Relaxed structures: I4/mmm La2O2Te(101) on C2/m CuNbO3(110)

3 cells of La2O2Te(101) on 2 of CuNbO3(110), with [13-1] along [1-12]; the film is strained by +3.1% and −2.8% in the plane and +0.3% along its normal. The learned potential PET-MAD placed the film on the substrate, for up to three pairs of terminations. DFT then relaxed up to 6 Å on each side of the interface, with the rest of the substrate held and the rest of the film rigid, and the same atoms of each slab alone.

The interface (32 Cu, 30 La, 32 Nb, 126 O and 15 Te atoms), relaxed in r2SCAN+rVV10:
235
Lattice="-6.1618 6.6822 0 -6.5181 -6.6822 0 0 0 57.6" pbc="T T F"
O -7.829 -4.572 6.748
O -7.651 2.11 6.748
O -10.99 -0.484 7.818
O -4.65 -0.484 7.818
O -8.515 -2.023 8.005
O -2.175 -2.023 8.005
O -5.699 -3.107 8.117
O -5.521 3.576 8.117
Nb -7.531 -3.845 8.263
Nb -7.353 2.837 8.263
Cu -10.175 1.007 8.421
Cu -3.836 1.007 8.421
Nb -10.461 -2.084 8.463
Nb -4.121 -2.084 8.463
Cu -7.754 -0.448 8.727
Cu -1.414 -0.448 8.727
O -9.384 2.572 8.975
O -3.044 2.572 8.975
O -7.104 -5.542 9.311
O -6.926 1.14 9.311
O -10.34 -1.947 10.338
O -4 -1.947 10.338
O -7.696 -3.381 10.583
O -7.517 3.302 10.583
Cu -9.422 -0.429 10.889
Cu -3.082 -0.429 10.889
O -5.051 -4.508 11.022
O -4.873 2.174 11.022
Cu -6.983 -1.805 11.142
Nb -9.433 2.834 11.066
Nb -3.093 2.834 11.066
Cu -6.805 4.878 11.142
Nb -6.762 -5.299 11.3
Nb -6.584 1.383 11.3
O -8.671 1.133 11.525
O -2.33 1.133 11.525
O -6.168 -0.313 11.725
O -5.99 6.369 11.725
O -9.544 -2.972 12.698
O -3.204 -2.972 12.698
O -6.891 -4.46 13.093
O -6.713 2.222 13.093
O -10.092 -0.403 13.974
O -3.752 -0.403 13.974
Nb -9.618 -2.072 14.436
Nb -3.279 -2.072 14.436
O -7.586 -1.907 14.367
O -7.408 4.775 14.367
Cu -9.303 1.074 14.643
Cu -2.963 1.074 14.643
O -5.018 -2.924 14.729
O -4.84 3.758 14.729
Nb -6.723 -3.671 14.772
Nb -6.545 3.011 14.772
Cu -6.891 -0.323 15.06
Cu -0.551 -0.323 15.06
O -8.773 -4.028 15.238
O -8.595 2.654 15.238
O -6.265 -5.425 15.63
O -6.087 1.257 15.63
O -9.454 -1.857 16.458
O -3.115 -1.857 16.458
O -6.946 -3.254 16.851
O -6.768 3.428 16.851
Cu -8.65 -0.276 17.029
Cu -2.31 -0.276 17.029
Nb -8.996 -3.611 17.317
Nb -8.818 3.071 17.317
O -4.362 -4.358 17.36
Cu -6.238 -1.673 17.446
O -4.183 2.324 17.36
Cu -6.059 5.009 17.446
Nb -6.101 -5.21 17.653
O -7.955 1.307 17.722
O -1.615 1.307 17.722
Nb -5.923 1.472 17.653
O -11.789 -0.197 18.115
O -5.449 -0.197 18.115
O -8.828 -2.822 18.996
O -8.65 3.86 18.996
O -6.176 -4.31 19.391
O -5.997 2.372 19.391
O -9.377 -0.253 20.271
O -3.037 -0.253 20.271
Nb -8.903 -1.922 20.734
Nb -2.563 -1.922 20.734
O -6.871 -1.757 20.664
O -6.693 4.925 20.664
Cu -8.588 1.224 20.94
Cu -2.248 1.224 20.94
O -4.302 -2.774 21.027
O -4.124 3.908 21.027
Nb -6.008 -3.521 21.069
Nb -5.829 3.161 21.069
Cu -12.516 -0.173 21.358
Cu -6.176 -0.173 21.358
O -8.058 -3.878 21.535
O -7.88 2.804 21.535
O -5.55 -5.275 21.928
O -5.371 1.407 21.928
O -8.739 -1.707 22.756
O -2.399 -1.707 22.756
O -6.231 -3.104 23.149
O -6.053 3.578 23.149
Cu -7.934 -0.126 23.326
Cu -1.595 -0.126 23.326
Nb -8.281 -3.461 23.615
Nb -8.103 3.221 23.615
Cu -5.522 -1.523 23.744
O -9.808 2.474 23.657
O -3.468 2.474 23.657
Cu -5.344 5.159 23.744
O -7.418 -5.225 24.02
Nb -5.385 -5.06 23.95
O -7.24 1.457 24.02
Nb -5.207 1.622 23.95
O -11.074 -0.047 24.413
O -4.734 -0.047 24.413
O -8.113 -2.672 25.294
O -7.935 4.01 25.294
O -5.46 -4.16 25.688
O -5.282 2.522 25.688
O -2.233 -0.068 26.578
O -8.7 -0.15 26.679
O -6.185 -1.508 26.852
Nb -1.773 -1.75 27.03
O -5.946 4.992 26.999
Nb -8.349 -1.874 27.061
Nb -5.329 -3.151 27.25
Cu -1.483 1.422 27.249
O -3.567 -2.585 27.282
Cu -7.896 1.349 27.263
O -10.021 -2.664 27.45
Cu -11.721 -0.086 27.483
Nb -5.199 3.081 27.454
Cu -5.43 -0.01 27.647
O -7.328 -3.666 27.839
O -10.875 1.498 27.945
O -7.169 2.908 27.872
O -4.649 1.5 28.352
O -1.615 -1.572 29.029
O -7.954 -1.51 29.023
O -5.376 -2.969 29.362
Cu -0.81 0.069 29.498
Cu -7.148 0.091 29.553
O -5.342 3.606 29.674
Nb -10.815 1.724 29.778
Cu -11.174 -1.404 29.949
Cu -4.539 -1.375 29.858
Nb -7.527 -3.199 30.038
O -9.157 2.593 30.058
Nb -7.391 3.408 30.082
O -6.606 -5.024 30.229
O -2.763 2.792 30.407
O -3.611 0.074 30.458
O -10.389 0.105 30.585
O -6.519 1.538 30.568
Nb -4.412 1.75 30.631
O -7.069 -2.25 31.439
O -7.53 4.392 31.522
O -4.514 1.556 32.446
La -2.197 -0.211 32.796
La -6.848 -0.062 32.806
O -6.782 -5.832 33.115
La -10.847 -0.15 33.061
O -8.78 0.943 33.15
Te -4.548 -2.246 34.049
Te -8.824 -2.358 34.276
Te -6.436 4.344 34.419
O -2.461 0.698 34.945
O -6.554 0.732 34.959
O -10.85 0.792 35.139
La -6.827 -4.856 35.274
La -4.486 1.839 35.343
La -8.718 1.871 35.309
La -6.625 -0.932 36.724
La -2.403 -0.937 36.736
La -10.852 -0.929 36.778
O -8.697 0.223 37.044
O -4.511 0.227 37.034
O -0.319 0.227 37.051
Te -8.822 -3.432 38.047
Te -4.595 -3.432 38.047
Te -6.53 3.25 38.047
O -10.853 -0.381 39.035
O -6.627 -0.381 39.035
O -2.4 -0.381 39.035
La -6.8 -5.97 39.374
La -8.735 0.712 39.374
La -4.508 0.712 39.374
La -6.65 -2.093 40.654
La -2.423 -2.093 40.654
La -4.358 4.589 40.654
O -8.757 -1.005 40.998
O -4.53 -1.005 40.998
O -6.465 5.677 40.998
Te -4.627 -4.636 41.981
Te -6.562 2.046 41.981
Te -2.336 2.046 41.981
O -10.885 -1.585 42.968
O -6.659 -1.585 42.968
O -2.432 -1.585 42.968
La -8.767 -0.492 43.308
La -4.54 -0.492 43.308
La -6.475 6.19 43.308
La -6.682 -3.297 44.587
La -8.617 3.385 44.587
La -4.39 3.385 44.587
O -8.789 -2.209 44.931
O -4.562 -2.209 44.931
O -6.498 4.473 44.931
Te -10.821 0.842 45.914
Te -6.595 0.842 45.914
Te -2.368 0.842 45.914
O -6.677 -2.766 46.89
O -8.612 3.916 46.89
O -4.385 3.916 46.89
La -8.787 -1.628 47.173
La -4.561 -1.628 47.173
La -6.496 5.054 47.173
La -6.682 -4.475 48.572
La -8.618 2.207 48.572
La -4.391 2.207 48.572
O -8.79 -3.338 48.812
O -4.564 -3.338 48.812
O -6.499 3.344 48.812
Te -10.825 -0.21 49.911
Te -6.598 -0.21 49.911
Te -2.372 -0.21 49.911
O -6.674 -3.601 50.754
O -8.609 3.081 50.754
O -4.382 3.081 50.754
La -8.784 -2.661 50.915
La -4.558 -2.661 50.915
La -6.493 4.021 50.915

The strained slab of I4/mmm La2O2Te(101) alone (30 La, 30 O and 15 Te atoms), relaxed in r2SCAN+rVV10:
75
Lattice="-6.1618 6.6822 0 -6.5181 -6.6822 0 0 0 32" pbc="T T F"
La -10.859 0.149 7.041
La -6.633 0.149 7.041
La -2.406 0.149 7.041
O -6.808 -5.594 7.173
O -8.743 1.088 7.173
O -4.516 1.088 7.173
Te -8.816 -2.251 8.11
Te -4.589 -2.251 8.11
Te -6.525 4.431 8.11
O -10.853 0.846 9.137
O -6.627 0.846 9.137
O -2.4 0.846 9.137
La -6.8 -4.703 9.367
La -8.735 1.979 9.367
La -4.508 1.979 9.367
La -10.858 -0.866 10.784
La -6.631 -0.866 10.784
La -2.405 -0.866 10.784
O -8.74 0.278 11.081
O -4.513 0.278 11.081
O -0.287 0.278 11.081
Te -8.825 -3.349 12.066
Te -4.598 -3.349 12.066
Te -6.533 3.334 12.066
O -10.856 -0.297 13.053
O -6.63 -0.297 13.053
O -2.403 -0.297 13.053
La -6.803 -5.887 13.393
La -8.738 0.795 13.393
La -4.511 0.795 13.393
La -6.653 -2.01 14.672
La -2.426 -2.01 14.672
La -4.361 4.673 14.672
O -8.76 -0.921 15.016
O -4.533 -0.921 15.016
O -6.468 5.761 15.016
Te -4.63 -4.553 15.999
Te -6.566 2.129 15.999
Te -2.339 2.129 15.999
O -10.888 -1.501 16.987
O -6.662 -1.501 16.987
O -2.435 -1.501 16.987
La -8.77 -0.409 17.326
La -4.543 -0.409 17.326
La -6.478 6.273 17.326
La -6.685 -3.214 18.606
La -8.62 3.468 18.606
La -4.393 3.468 18.606
O -8.792 -2.125 18.95
O -4.566 -2.125 18.95
O -6.501 4.557 18.95
Te -10.824 0.925 19.932
Te -6.598 0.925 19.932
Te -2.371 0.925 19.932
O -6.68 -2.682 20.908
O -8.615 4 20.908
O -4.388 4 20.908
La -8.79 -1.544 21.192
La -4.564 -1.544 21.192
La -6.499 5.138 21.192
La -6.685 -4.391 22.59
La -8.621 2.291 22.59
La -4.394 2.291 22.59
O -8.793 -3.255 22.83
O -4.567 -3.255 22.83
O -6.502 3.427 22.83
Te -10.828 -0.127 23.93
Te -6.601 -0.127 23.93
Te -2.375 -0.127 23.93
O -6.677 -3.518 24.772
O -8.612 3.165 24.772
O -4.385 3.165 24.772
La -8.787 -2.577 24.933
La -4.561 -2.577 24.933
La -6.496 4.105 24.933

The interface (32 Cu, 30 La, 32 Nb, 126 O and 15 Te atoms), relaxed in r2SCAN+rVV10:
235
Lattice="-6.1618 6.6822 0 -6.5181 -6.6822 0 0 0 57.6" pbc="T T F"
O -10.706 -1.874 6.747
O -4.366 -1.874 6.747
O -8.37 -3.235 7.182
Cu -9.998 -0.263 7.176
Cu -3.658 -0.263 7.176
O -8.191 3.447 7.182
Cu -7.665 -1.564 7.284
Cu -7.487 5.119 7.284
O -5.78 -4.216 7.4
O -5.602 2.466 7.4
O -6.949 0.064 7.53
O -0.609 0.064 7.53
Nb -4.042 -3.421 7.638
O -9.322 1.391 7.591
O -2.982 1.391 7.591
Nb -3.864 3.261 7.638
Nb -7.504 -4.897 7.924
Nb -7.326 1.785 7.924
O -3.988 -3.029 9.438
O -3.81 3.653 9.438
O -7.512 -4.63 9.797
O -7.334 2.052 9.797
O -10.877 -0.506 10.755
O -4.537 -0.506 10.755
O -8.306 -2.053 11.097
O -8.128 4.629 11.097
Nb -10.33 -2.163 11.19
Nb -3.99 -2.163 11.19
Cu -10.047 0.952 11.402
Cu -3.707 0.952 11.402
Nb -7.424 -3.82 11.527
O -5.739 -3.066 11.477
Nb -7.246 2.862 11.527
O -5.56 3.616 11.477
Cu -7.615 -0.471 11.804
Cu -1.275 -0.471 11.804
O -9.297 2.518 11.964
O -2.957 2.518 11.964
O -6.98 -5.575 12.371
O -6.802 1.107 12.371
O -10.17 -2.007 13.199
O -3.83 -2.007 13.199
O -7.661 -3.404 13.592
O -7.483 3.278 13.592
Cu -9.365 -0.426 13.77
Cu -3.025 -0.426 13.77
O -5.077 -4.508 14.1
O -4.899 2.174 14.1
Nb -9.534 2.922 14.058
Nb -3.193 2.922 14.058
Cu -6.953 -1.823 14.187
Cu -6.775 4.859 14.187
Nb -6.816 -5.36 14.394
Nb -6.638 1.322 14.394
O -8.67 1.157 14.463
O -2.33 1.157 14.463
O -6.164 -0.347 14.856
O -5.986 6.335 14.856
O -9.544 -2.972 15.737
O -3.204 -2.972 15.737
O -6.891 -4.46 16.131
O -6.713 2.222 16.131
O -10.092 -0.403 17.012
O -3.752 -0.403 17.012
O -7.586 -1.907 17.405
O -7.408 4.775 17.405
Nb -9.618 -2.072 17.474
Nb -3.279 -2.072 17.474
Cu -9.303 1.074 17.681
Cu -2.963 1.074 17.681
Nb -6.723 -3.671 17.81
O -5.018 -2.924 17.768
Nb -6.545 3.011 17.81
O -4.84 3.758 17.768
Cu -6.891 -0.323 18.099
Cu -0.551 -0.323 18.099
O -8.773 -4.028 18.276
O -8.595 2.654 18.276
O -6.265 -5.425 18.669
O -6.087 1.257 18.669
O -9.454 -1.857 19.497
O -3.115 -1.857 19.497
O -6.946 -3.254 19.89
O -6.768 3.428 19.89
Cu -8.65 -0.276 20.067
Cu -2.31 -0.276 20.067
O -4.362 -4.358 20.398
Nb -8.996 -3.611 20.356
O -4.183 2.324 20.398
Nb -8.818 3.071 20.356
Cu -6.238 -1.673 20.485
Cu -6.059 5.009 20.485
Nb -6.101 -5.21 20.691
Nb -5.923 1.472 20.691
O -7.955 1.307 20.761
O -1.615 1.307 20.761
O -11.789 -0.197 21.154
O -5.449 -0.197 21.154
O -8.828 -2.822 22.034
O -8.65 3.86 22.034
O -6.176 -4.31 22.429
O -5.997 2.372 22.429
O -9.377 -0.253 23.31
O -3.037 -0.253 23.31
O -6.871 -1.757 23.703
O -6.693 4.925 23.703
Nb -8.903 -1.922 23.772
Nb -2.563 -1.922 23.772
Cu -8.588 1.224 23.979
Cu -2.248 1.224 23.979
Nb -6.008 -3.521 24.108
O -4.302 -2.774 24.066
Nb -5.829 3.161 24.108
O -4.124 3.908 24.066
Cu -12.516 -0.173 24.396
Cu -6.176 -0.173 24.396
O -8.058 -3.878 24.574
O -7.88 2.804 24.574
O -5.55 -5.275 24.967
O -5.371 1.407 24.967
O -8.739 -1.707 25.795
O -2.399 -1.707 25.795
O -6.209 -3.119 26.203
O -6.073 3.613 26.224
Cu -7.915 -0.136 26.358
Cu -1.59 -0.129 26.397
Nb -8.349 -3.546 26.586
O -9.71 2.328 26.607
O -3.489 2.385 26.601
Cu -5.535 -1.527 26.821
Nb -8.051 3.319 26.793
Cu -5.442 5.207 26.906
Nb -5.303 -4.95 26.961
Nb -5.27 1.542 26.994
O -7.412 -5.209 27.07
O -7.233 1.426 27.122
O -4.753 -0.087 27.576
O -11.279 0.033 27.732
O -8.342 -2.649 28.26
O -8.052 3.862 28.486
O -5.236 -3.936 28.612
O -5.168 2.61 28.618
Cu -11.882 -0.743 29.335
Cu -1.648 0.784 30.025
Nb -8.361 -2.557 30.129
Cu -7.919 0.905 30.11
O -2.514 -0.747 30.245
O -7.402 -4.306 30.264
O -8.635 -0.728 30.25
Cu -5.603 -0.633 30.423
Nb -5.385 -3.935 30.461
Nb -5.206 2.692 30.482
O -5.97 4.683 30.595
O -4.737 0.922 30.747
O -7.168 2.445 30.708
O -6.488 -2.19 30.799
O -11.315 0.984 30.826
O -3.473 3.476 30.822
Nb -8.052 4.305 30.841
O -3.688 -3.141 30.911
La -11.606 -0.624 32.65
O -7.81 4.867 32.598
La -3.468 -0.046 32.756
La -7.542 -0.222 32.881
O -9.549 -1.337 33.099
O -5.405 -1.076 33.173
Te -5.373 2.402 33.776
Te -7.563 -4.697 33.922
Te -9.616 2.028 34.138
O -5.324 5.646 34.933
O -7.522 -0.979 35.045
O -3.269 -0.899 34.963
La -5.392 -2.069 35.247
La -9.62 -2.114 35.282
La -7.455 4.595 35.288
La -11.766 0.697 36.564
La -7.555 0.738 36.645
La -3.29 0.76 36.637
O -9.66 -0.418 36.946
O -1.22 -0.415 36.938
O -5.401 -0.346 36.925
Te -7.631 -3.441 37.921
Te -3.404 -3.441 37.921
Te -5.339 3.241 37.921
O -11.761 0.19 38.909
O -7.535 0.19 38.909
O -3.308 0.19 38.909
La -9.653 -0.903 39.248
La -5.426 -0.903 39.248
La -1.2 -0.903 39.248
La -5.577 -4.78 40.528
La -7.512 1.902 40.528
La -3.285 1.902 40.528
O -9.631 0.814 40.872
O -5.404 0.814 40.872
O -1.178 0.814 40.872
Te -7.599 -2.237 41.855
Te -3.372 -2.237 41.855
Te -5.307 4.445 41.855
O -5.568 -5.288 42.842
O -7.503 1.394 42.842
O -3.276 1.394 42.842
La -9.621 0.301 43.182
La -5.394 0.301 43.182
La -1.168 0.301 43.182
La -5.544 -3.576 44.461
La -7.48 3.106 44.461
La -3.253 3.106 44.461
O -7.664 -4.664 44.805
O -9.599 2.018 44.805
O -5.372 2.018 44.805
Te -7.567 -1.033 45.788
Te -3.34 -1.033 45.788
Te -5.275 5.65 45.788
O -5.55 -4.107 46.764
O -7.485 2.575 46.764
O -3.258 2.575 46.764
La -7.666 -5.245 47.047
La -9.601 1.437 47.047
La -5.374 1.437 47.047
La -9.77 -2.398 48.446
La -5.544 -2.398 48.446
La -7.479 4.284 48.446
O -7.663 -3.535 48.686
O -9.598 3.147 48.686
O -5.371 3.147 48.686
Te -11.79 0.019 49.785
Te -7.563 0.019 49.785
Te -3.336 0.019 49.785
O -5.553 -3.272 50.627
O -7.488 3.41 50.627
O -3.261 3.41 50.627
La -7.668 -4.212 50.789
La -9.604 2.47 50.789
La -5.377 2.47 50.789
